Relaxed surfaces of Ni8Pt3PdIr4O32 (Pmm2)

Miller indices refer to the conventional cell with roughly a = 6.2 Å, b = 6.4 Å, c = 12.2 Å. A slab's termination, or an adsorbate's site, needn't be the most stable one. Unless it was free, the lattice is the bulk crystal's, which may come from another functional.

A (010) slab (8 Ir, 16 Ni, 64 O, 2 Pd and 6 Pt atoms, net moment 0.1 μB), relaxed in RPBE with the first 48 atoms held:
96
Lattice="6.316 0 0 0 12.3398 0 0 0 26.8387" pbc="T T F"
O 0 1.579 5.932
O 0 7.649 5.929
O 0 10.808 5.92
O 0 4.641 5.963
O 2.021 9.255 6.983
O 4.295 9.255 6.983
O 1.993 12.33 7.04
O 4.323 12.33 7.04
O 1.935 3.077 7.128
O 4.381 3.077 7.128
Ir 0 3.075 7.165
Ir 0 6.197 7.172
O 1.936 6.192 7.155
O 4.38 6.192 7.155
Pd 0 9.254 7.176
Pt 0 12.321 7.176
Ni 3.158 1.514 7.307
Ni 3.158 4.633 7.31
Ni 3.158 7.762 7.3
Ni 3.158 10.779 7.282
O 0 1.558 8.432
O 0 4.628 8.411
O 0 7.692 8.455
O 0 10.794 8.478
O 3.158 1.569 9.261
O 3.158 4.603 9.262
O 3.158 7.735 9.26
O 3.158 10.772 9.252
O 1.204 0.008 10.52
Pt 3.158 0.002 10.52
O 5.112 0.008 10.52
Ni 0 1.546 10.52
O 1.256 3.09 10.52
Ir 3.158 3.087 10.52
O 5.06 3.09 10.52
Ni 0 4.629 10.52
O 1.204 6.161 10.52
Pt 3.158 6.167 10.52
O 5.112 6.161 10.52
Ni 0 7.698 10.52
O 1.259 9.25 10.52
Ir 3.158 9.254 10.52
O 5.057 9.25 10.52
Ni 0 10.809 10.52
O 3.158 1.572 11.788
O 3.158 4.603 11.793
O 3.158 7.731 11.783
O 3.158 10.773 11.773
O 0 7.686 12.544
O 0 10.795 12.526
O 0 1.567 12.56
O 0 4.629 12.571
Ir 0 3.079 13.822
Ir 0 6.194 13.816
O 1.901 6.185 13.848
O 4.415 6.185 13.848
Pd 0 9.259 13.819
O 1.987 9.263 13.846
O 4.329 9.263 13.846
Pt 0 12.319 13.816
O 1.962 12.317 13.844
O 4.354 12.317 13.844
Ni 3.158 1.531 13.868
O 1.896 3.084 13.854
O 4.42 3.084 13.854
Ni 3.158 4.631 13.864
Ni 3.158 7.735 13.87
Ni 3.158 10.781 13.868
O 0 1.551 15.085
O 0 4.639 15.074
O 0 7.687 15.095
O 0 10.8 15.109
O 3.158 1.565 15.938
O 3.158 4.605 15.931
O 3.158 7.734 15.943
O 3.158 10.772 15.957
Ni 0 1.524 17.045
Ni 0 4.645 17.042
Ni 0 7.688 17.036
Ni 0 10.82 17.04
Pt 3.158 -0.001 17.206
O 1.22 3.086 17.21
Ir 3.158 3.085 17.199
O 5.096 3.086 17.21
Pt 3.158 6.169 17.2
O 1.219 9.252 17.22
Ir 3.158 9.254 17.206
O 5.097 9.252 17.22
O 1.158 0.001 17.366
O 5.158 0.001 17.366
O 1.16 6.167 17.359
O 5.156 6.167 17.359
O 3.158 1.598 18.436
O 3.158 4.574 18.434
O 3.158 7.76 18.438
O 3.158 10.746 18.442

A (010) slab with OH added as an adsorbate (1 H, 8 Ir, 16 Ni, 65 O, 2 Pd and 6 Pt atoms, net moment 0.1 μB), relaxed in RPBE with the first 48 atoms held:
98
Lattice="6.316 0 0 0 12.3398 0 0 0 26.8387" pbc="T T F"
O 3.158 1.597 5.91
O 3.158 4.574 5.913
O 3.158 7.758 5.907
O 3.158 10.746 5.903
O 1.159 0.001 6.967
O 5.157 0.001 6.967
O 1.161 6.167 6.972
O 5.155 6.167 6.972
Pt 3.158 -0.001 7.14
O 1.22 3.086 7.125
Ir 3.158 3.085 7.147
O 5.096 3.086 7.125
Pt 3.158 6.169 7.146
O 1.219 9.251 7.112
Ir 3.158 9.254 7.139
O 5.097 9.251 7.112
Ni 0 1.525 7.282
Ni 0 4.645 7.286
Ni 0 7.687 7.289
Ni 0 10.82 7.286
O 3.158 1.566 8.41
O 3.158 4.604 8.417
O 3.158 7.734 8.404
O 3.158 10.771 8.388
O 0 1.554 9.238
O 0 4.637 9.249
O 0 7.685 9.226
O 0 10.799 9.212
Ni 3.158 1.531 10.501
Ir 0 3.079 10.501
O 1.893 3.084 10.501
O 4.423 3.084 10.501
Ni 3.158 4.63 10.501
Ir 0 6.194 10.501
O 1.897 6.184 10.501
O 4.419 6.184 10.501
Ni 3.158 7.734 10.501
Pd 0 9.258 10.501
O 1.984 9.262 10.501
O 4.332 9.262 10.501
Ni 3.158 10.781 10.501
Pt 0 12.319 10.501
O 1.959 12.317 10.501
O 4.357 12.317 10.501
O 0 1.561 11.763
O 0 4.631 11.751
O 0 7.689 11.777
O 0 10.794 11.793
O 3.163 1.563 12.537
O 3.164 4.604 12.527
O 3.161 7.738 12.546
O 3.161 10.77 12.563
O 1.202 0.003 13.829
O 5.119 0.003 13.836
Ni 0.004 1.541 13.825
O 1.258 3.086 13.816
Ir 3.162 3.084 13.793
O 5.067 3.086 13.823
Ni 0.004 4.628 13.829
O 1.201 6.165 13.817
Pt 3.16 6.171 13.798
O 5.119 6.167 13.826
Ni 0.002 7.706 13.825
O 1.255 9.255 13.834
Ir 3.158 9.255 13.811
O 5.06 9.254 13.844
Pt 3.16 12.338 13.809
Ni 0.002 10.808 13.874
O 3.16 1.566 15.067
O 3.158 4.604 15.052
O 3.146 7.734 15.071
O 3.15 10.775 15.082
O 0.024 1.554 15.902
O 0.02 4.624 15.913
O 0.019 7.704 15.892
O 0.012 10.796 15.925
Ni 3.184 1.505 17.028
Ni 3.176 4.622 17.004
Ni 3.163 7.747 17.042
Ni 3.183 10.785 17.034
Pt 0.031 0.015 17.187
Ir 0.023 3.079 17.167
O 1.956 3.075 17.195
O 4.402 3.072 17.185
Ir 0.013 6.178 17.163
O 1.946 6.179 17.182
O 4.396 6.175 17.16
Pd 6.31 9.207 17.187
O 4.295 9.237 17.335
O 2.021 12.328 17.341
O 4.351 12.331 17.324
O 2.015 9.265 17.419
O 0.021 1.598 18.415
O 0.009 4.628 18.371
O 0 7.624 18.424
O 6.203 10.777 18.597
H 1.583 10.161 19.206
O 0.88 10.717 19.626

A (010) slab with O2H added as an adsorbate (1 H, 8 Ir, 16 Ni, 66 O, 2 Pd and 6 Pt atoms), relaxed in RPBE with the first 48 atoms held:
99
Lattice="6.316 0 0 0 12.3398 0 0 0 26.8387" pbc="T T F"
O 3.158 1.597 5.91
O 3.158 4.574 5.913
O 3.158 7.758 5.907
O 3.158 10.746 5.903
O 1.159 0.001 6.967
O 5.157 0.001 6.967
O 1.161 6.167 6.972
O 5.155 6.167 6.972
Pt 3.158 -0.001 7.14
O 1.22 3.086 7.125
Ir 3.158 3.085 7.147
O 5.096 3.086 7.125
Pt 3.158 6.169 7.146
O 1.219 9.251 7.112
Ir 3.158 9.254 7.139
O 5.097 9.251 7.112
Ni 0 1.525 7.282
Ni 0 4.645 7.286
Ni 0 7.687 7.289
Ni 0 10.82 7.286
O 3.158 1.566 8.41
O 3.158 4.604 8.417
O 3.158 7.734 8.404
O 3.158 10.771 8.388
O 0 1.554 9.238
O 0 4.637 9.249
O 0 7.685 9.226
O 0 10.799 9.212
Ni 3.158 1.531 10.501
Ir 0 3.079 10.501
O 1.893 3.084 10.501
O 4.423 3.084 10.501
Ni 3.158 4.63 10.501
Ir 0 6.194 10.501
O 1.897 6.184 10.501
O 4.419 6.184 10.501
Ni 3.158 7.734 10.501
Pd 0 9.258 10.501
O 1.984 9.262 10.501
O 4.332 9.262 10.501
Ni 3.158 10.781 10.501
Pt 0 12.319 10.501
O 1.959 12.317 10.501
O 4.357 12.317 10.501
O 0 1.561 11.763
O 0 4.631 11.751
O 0 7.689 11.777
O 0 10.794 11.793
O 3.155 1.563 12.537
O 3.154 4.605 12.526
O 3.156 7.739 12.546
O 3.155 10.77 12.565
O 1.198 0.004 13.835
O 5.115 0.003 13.831
Ni 6.313 1.542 13.825
O 1.251 3.087 13.82
Ir 3.156 3.084 13.791
O 5.06 3.088 13.816
Ni 6.313 4.629 13.83
O 1.196 6.167 13.826
Pt 3.155 6.171 13.798
O 5.115 6.166 13.822
Ni 6.313 7.707 13.827
O 1.254 9.254 13.84
Ir 3.156 9.256 13.812
O 5.059 9.255 13.837
Pt 3.156 12.337 13.811
Ni 6.314 10.807 13.875
O 3.158 1.569 15.065
O 3.156 4.603 15.052
O 3.159 7.732 15.068
O 3.159 10.774 15.085
O 6.304 1.56 15.9
O 6.306 4.624 15.919
O 6.303 7.711 15.904
O 0.001 10.792 15.922
Ni 3.155 1.504 17.022
Ni 3.148 4.622 17.004
Ni 3.151 7.747 17.035
Ni 3.152 10.77 17.047
Pt 6.315 0.018 17.175
O 1.925 3.072 17.197
O 4.372 3.073 17.2
Ir 6.306 3.083 17.17
O 1.924 6.178 17.171
O 4.373 6.178 17.177
Ir 6.306 6.18 17.171
Pd 6.306 9.207 17.202
O 1.995 12.338 17.317
O 4.321 12.328 17.327
O 2.016 9.232 17.353
O 4.287 9.24 17.371
O 6.303 1.588 18.425
O 6.31 4.628 18.377
O 6.309 7.623 18.433
O 0.151 10.82 18.571
O 5.449 10.88 19.652
H 5.961 0.13 20.522
O 6.085 11.517 20.741

A (010) slab with O2H added as an adsorbate (1 H, 8 Ir, 16 Ni, 66 O, 2 Pd and 6 Pt atoms, net moment 0.6 μB), relaxed in RPBE with the first 48 atoms held:
99
Lattice="6.316 0 0 0 12.3398 0 0 0 26.8387" pbc="T T F"
O 3.158 1.597 5.91
O 3.158 4.574 5.913
O 3.158 7.758 5.907
O 3.158 10.746 5.903
O 1.159 0.001 6.967
O 5.157 0.001 6.967
O 1.161 6.167 6.972
O 5.155 6.167 6.972
Pt 3.158 -0.001 7.14
O 1.22 3.086 7.125
Ir 3.158 3.085 7.147
O 5.096 3.086 7.125
Pt 3.158 6.169 7.146
O 1.219 9.251 7.112
Ir 3.158 9.254 7.139
O 5.097 9.251 7.112
Ni 0 1.525 7.282
Ni 0 4.645 7.286
Ni 0 7.687 7.289
Ni 0 10.82 7.286
O 3.158 1.566 8.41
O 3.158 4.604 8.417
O 3.158 7.734 8.404
O 3.158 10.771 8.388
O 0 1.554 9.238
O 0 4.637 9.249
O 0 7.685 9.226
O 0 10.799 9.212
Ni 3.158 1.531 10.501
Ir 0 3.079 10.501
O 1.893 3.084 10.501
O 4.423 3.084 10.501
Ni 3.158 4.63 10.501
Ir 0 6.194 10.501
O 1.897 6.184 10.501
O 4.419 6.184 10.501
Ni 3.158 7.734 10.501
Pd 0 9.258 10.501
O 1.984 9.262 10.501
O 4.332 9.262 10.501
Ni 3.158 10.781 10.501
Pt 0 12.319 10.501
O 1.959 12.317 10.501
O 4.357 12.317 10.501
O 0 1.561 11.763
O 0 4.631 11.751
O 0 7.689 11.777
O 0 10.794 11.793
O 3.174 1.566 12.533
O 3.176 4.606 12.523
O 3.168 7.739 12.544
O 3.169 10.769 12.562
O 1.205 0.009 13.813
Pt 3.163 0.002 13.804
O 5.122 0.008 13.84
Ni 0.012 1.547 13.838
O 1.265 3.09 13.808
Ir 3.17 3.085 13.789
O 5.076 3.089 13.831
Ni 0.012 4.628 13.835
O 1.206 6.16 13.809
Pt 3.164 6.168 13.793
O 5.123 6.162 13.833
Ni 0.004 7.696 13.842
O 1.254 9.251 13.833
Ir 3.157 9.257 13.808
O 5.057 9.251 13.863
Ni 0.002 10.809 13.852
O 3.158 1.572 15.059
O 3.161 4.603 15.051
O 3.127 7.728 15.065
O 3.128 10.78 15.081
O 0.069 1.562 15.913
O 0.066 4.626 15.932
O 0.033 7.687 15.909
O 0.044 10.799 15.891
Ni 3.22 1.54 17.024
Ni 3.217 4.611 17.005
Ni 3.247 7.685 16.989
Ni 3.242 10.858 17.019
Ir 0.061 3.075 17.178
O 1.996 3.079 17.217
O 4.437 3.076 17.182
O 4.446 6.138 17.176
Ir 0.064 6.184 17.178
O 1.995 6.161 17.225
Pd 6.253 9.261 17.193
Pt 0.067 12.333 17.178
O 2.064 0.021 17.341
O 4.393 0.031 17.281
O 4.297 9.265 17.294
O 1.994 9.271 17.444
O 0.051 1.591 18.42
O 0.039 4.626 18.39
O 0.002 7.643 18.433
H 2.002 9.289 18.424
O 0 10.812 18.452
O 2.971 7.901 20.799
O 3.756 8.184 21.694
